Relaxed structures: R-3m RbPrSe2(10-11) on P-421m BaTe3(100)

4 cells of RbPrSe2(10-11) on 4 of BaTe3(100), with [1-210] along [001]; the film is strained by +1.1% and −0.7% in the plane and −0.2% along its normal. The learned potential PET-MAD placed the film on the substrate, for up to three pairs of terminations. DFT then relaxed up to 6 Å on each side of the interface, with the rest of the substrate held and the rest of the film rigid, and the same atoms of each slab alone.

The interface (24 Ba, 20 Pr, 20 Rb, 40 Se and 72 Te atoms), relaxed in r2SCAN+rVV10:
176
Lattice="-8.8528 0 0 -4.4264 -15.9417 0 0 0 57.6" pbc="T T F"
Te -11.101 -13.96 7.297
Te -6.675 -13.96 7.297
Te -6.675 -5.989 7.297
Te -2.248 -5.989 7.297
Te -9.348 -15.602 8.734
Te -4.922 -15.602 8.734
Te -9.348 -7.631 8.734
Te -4.922 -7.631 8.734
Ba -8.849 -11.967 9.296
Ba -4.422 -11.967 9.296
Ba -8.849 -3.997 9.296
Ba -4.422 -3.997 9.296
Te -11.026 -9.369 10.357
Te -6.599 -9.369 10.357
Te -6.599 -1.398 10.357
Te -2.173 -1.398 10.357
Te -11.057 -13.584 11.422
Te -6.63 -13.584 11.422
Te -6.63 -5.613 11.422
Te -2.204 -5.613 11.422
Te -8.316 -11.956 12.972
Te -3.889 -11.956 12.972
Ba -8.853 -7.971 12.972
Ba -4.426 -7.971 12.972
Te -8.316 -3.985 12.972
Te -3.889 -3.985 12.972
Ba -4.426 0 12.972
Ba 0 0 12.972
Te -11.082 -10.356 14.573
Te -6.655 -10.356 14.573
Te -6.655 -2.385 14.573
Te -2.229 -2.385 14.573
Te -11.05 -14.341 15.357
Te -6.624 -14.341 15.357
Te -6.624 -6.37 15.357
Te -2.197 -6.37 15.357
Ba -8.853 -11.956 16.957
Ba -4.426 -11.956 16.957
Te -9.39 -7.971 16.957
Te -4.964 -7.971 16.957
Ba -8.853 -3.985 16.957
Ba -4.426 -3.985 16.957
Te -4.964 0 16.957
Te -0.537 0 16.957
Te -11.05 -9.572 18.558
Te -6.624 -9.572 18.558
Te -6.624 -1.601 18.558
Te -2.197 -1.601 18.558
Te -11.082 -13.557 19.342
Te -6.655 -13.557 19.342
Te -6.655 -5.586 19.342
Te -2.229 -5.586 19.342
Te -8.316 -11.956 20.943
Te -3.889 -11.956 20.943
Ba -8.853 -7.971 20.943
Ba -4.426 -7.971 20.943
Te -8.316 -3.985 20.943
Te -3.889 -3.985 20.943
Ba -4.426 0 20.943
Ba 0 0 20.943
Te -11.082 -10.356 22.544
Te -6.655 -10.356 22.544
Te -6.655 -2.385 22.544
Te -2.229 -2.385 22.544
Te -11.05 -14.341 23.328
Te -6.624 -14.341 23.328
Te -6.624 -6.37 23.328
Te -2.197 -6.37 23.328
Ba -8.853 -11.956 24.928
Ba -4.426 -11.956 24.928
Te -9.39 -7.971 24.928
Te -4.964 -7.971 24.928
Ba -8.853 -3.985 24.928
Ba -4.426 -3.985 24.928
Te -4.964 0 24.928
Te -0.537 0 24.928
Te -11.055 -9.531 26.532
Te -6.672 -9.534 26.503
Te -2.213 -1.593 26.497
Te -6.713 -1.544 26.479
Te -6.701 -13.574 27.352
Te -11.119 -13.508 27.421
Te -6.615 -5.497 27.403
Te -2.173 -5.491 27.506
Te -8.303 -11.857 28.842
Ba -4.543 -7.979 28.79
Ba -4.411 -0.068 28.777
Ba -13.247 -15.851 28.938
Ba -8.877 -7.886 28.928
Te -4.903 -3.912 28.932
Te -3.938 -11.871 28.985
Te -9.252 -3.943 29.085
Te -6.651 -10.241 30.442
Te -11.142 -10.035 30.427
Te -6.641 -2.295 30.442
Te -2.145 -2.151 30.428
Rb -10.146 -13.081 31.657
Rb -3.166 -5.152 31.751
Se -7.93 -15.551 32.08
Se -9.888 -7.611 32.14
Se -5.468 -7.569 32.117
Se -12.324 -15.511 32.163
Pr -7.722 -9.164 33.369
Pr -3.358 -9.194 33.393
Pr -5.642 -1.205 33.371
Pr -1.195 -1.136 33.381
Se -9.934 -10.983 34.325
Se -5.516 -10.955 34.347
Se -7.894 -2.953 34.324
Se -3.428 -2.996 34.329
Rb -7.719 -13.461 34.997
Rb -5.678 -5.473 34.999
Rb -12.259 -13.463 35.073
Rb -9.959 -5.486 35.067
Se -10.022 -15.911 36.034
Se -7.779 -7.959 36.045
Se -3.344 -7.932 36.036
Se -5.617 -15.914 36.071
Pr -10.001 -9.767 37.049
Pr -7.807 -1.786 37.042
Pr -5.572 -9.757 37.051
Pr -3.386 -1.792 37.053
Se -7.799 -11.541 38.014
Se -3.372 -11.541 38.014
Se -5.586 -3.571 38.014
Se -1.159 -3.571 38.014
Rb -10.01 -14.013 38.893
Rb -5.584 -14.013 38.893
Rb -7.797 -6.042 38.893
Rb -3.371 -6.042 38.893
Se -10.006 -8.515 39.772
Se -5.58 -8.515 39.772
Se -7.793 -0.544 39.772
Se -3.367 -0.544 39.772
Pr -7.796 -10.323 40.763
Pr -3.37 -10.323 40.763
Pr -5.583 -2.352 40.763
Pr -1.156 -2.352 40.763
Se -10.012 -12.135 41.751
Se -5.586 -12.135 41.751
Se -7.799 -4.164 41.751
Se -3.372 -4.164 41.751
Rb -12.223 -14.606 42.63
Rb -7.797 -14.606 42.63
Rb -10.01 -6.636 42.63
Rb -5.584 -6.636 42.63
Se -7.793 -9.108 43.508
Se -3.367 -9.108 43.508
Se -5.58 -1.137 43.508
Se -1.153 -1.137 43.508
Pr -10.009 -10.917 44.5
Pr -5.583 -10.917 44.5
Pr -7.796 -2.946 44.5
Pr -3.37 -2.946 44.5
Se -12.218 -12.773 45.45
Se -7.809 -12.773 45.446
Se -10.023 -4.802 45.446
Se -5.578 -4.802 45.45
Rb -10.056 -15.28 46.507
Rb -5.541 -15.302 46.487
Rb -7.754 -7.331 46.487
Rb -3.416 -7.309 46.507
Se -5.553 -9.857 47.285
Se -10.035 -9.793 47.336
Se -7.767 -1.887 47.285
Se -3.396 -1.822 47.336
Pr -7.781 -11.699 48.15
Pr -1.141 -3.728 48.15
Pr -3.391 -11.799 48.192
Pr -5.604 -3.828 48.192
Se -5.631 -13.293 49.267
Se -9.97 -13.223 49.31
Se -7.845 -5.322 49.267
Se -3.33 -5.253 49.31
Rb -7.836 -15.6 50.201
Rb -10.05 -7.63 50.201

The strained slab of R-3m RbPrSe2(10-11) alone (20 Pr, 20 Rb and 40 Se atoms), relaxed in r2SCAN+rVV10:
80
Lattice="-8.8528 0 0 -4.4264 -15.9417 0 0 0 32" pbc="T T F"
Rb -9.984 -13.135 6.594
Rb -3.346 -5.164 6.596
Se -7.836 -15.5 7.523
Se -10.05 -7.531 7.521
Se -12.182 -15.441 7.556
Se -5.543 -7.471 7.556
Pr -3.388 -9.011 8.726
Pr -7.78 -8.931 8.677
Pr -5.6 -1.039 8.726
Pr -1.14 -0.96 8.677
Se -9.987 -10.949 9.459
Se -5.612 -10.88 9.527
Se -3.347 -2.978 9.459
Se -7.825 -2.909 9.526
Rb -12.272 -13.388 10.303
Rb -7.751 -13.406 10.285
Rb -9.963 -5.435 10.282
Rb -5.632 -5.418 10.303
Se -9.998 -15.912 11.381
Se -5.596 -15.912 11.368
Se -7.81 -7.942 11.368
Se -3.359 -7.941 11.381
Pr -10.008 -9.813 12.285
Pr -5.588 -9.795 12.289
Pr -7.801 -1.824 12.289
Pr -3.368 -1.843 12.285
Se -7.798 -11.575 13.271
Se -3.372 -11.575 13.271
Se -5.585 -3.604 13.271
Se -1.159 -3.604 13.271
Rb -10.01 -14.047 14.15
Rb -5.583 -14.047 14.15
Rb -7.797 -6.076 14.15
Rb -3.37 -6.076 14.15
Se -10.006 -8.549 15.028
Se -5.579 -8.549 15.028
Se -7.793 -0.578 15.028
Se -3.366 -0.578 15.028
Pr -7.795 -10.357 16.02
Pr -3.369 -10.357 16.02
Pr -5.582 -2.386 16.02
Pr -1.156 -2.386 16.02
Se -10.011 -12.169 17.008
Se -5.585 -12.169 17.008
Se -7.798 -4.198 17.008
Se -3.372 -4.198 17.008
Rb -12.223 -14.64 17.886
Rb -7.797 -14.64 17.886
Rb -10.01 -6.669 17.886
Rb -5.583 -6.669 17.886
Se -7.792 -9.142 18.765
Se -3.366 -9.142 18.765
Se -5.579 -1.171 18.765
Se -1.153 -1.171 18.765
Pr -10.009 -10.95 19.757
Pr -5.582 -10.95 19.757
Pr -7.795 -2.98 19.757
Pr -3.369 -2.98 19.757
Se -12.217 -12.807 20.706
Se -7.809 -12.806 20.703
Se -10.022 -4.835 20.703
Se -5.578 -4.836 20.706
Rb -5.541 -15.335 21.744
Rb -7.754 -7.365 21.744
Rb -10.055 -15.314 21.763
Rb -3.416 -7.343 21.763
Se -5.553 -9.891 22.542
Se -7.766 -1.92 22.542
Se -10.035 -9.826 22.593
Se -3.395 -1.856 22.593
Pr -3.39 -11.833 23.449
Pr -7.78 -11.733 23.407
Pr -5.603 -3.862 23.449
Pr -1.141 -3.762 23.407
Se -5.631 -13.327 24.524
Se -7.844 -5.356 24.524
Se -9.969 -13.257 24.567
Se -3.33 -5.286 24.567
Rb -7.836 -15.634 25.458
Rb -10.049 -7.663 25.458
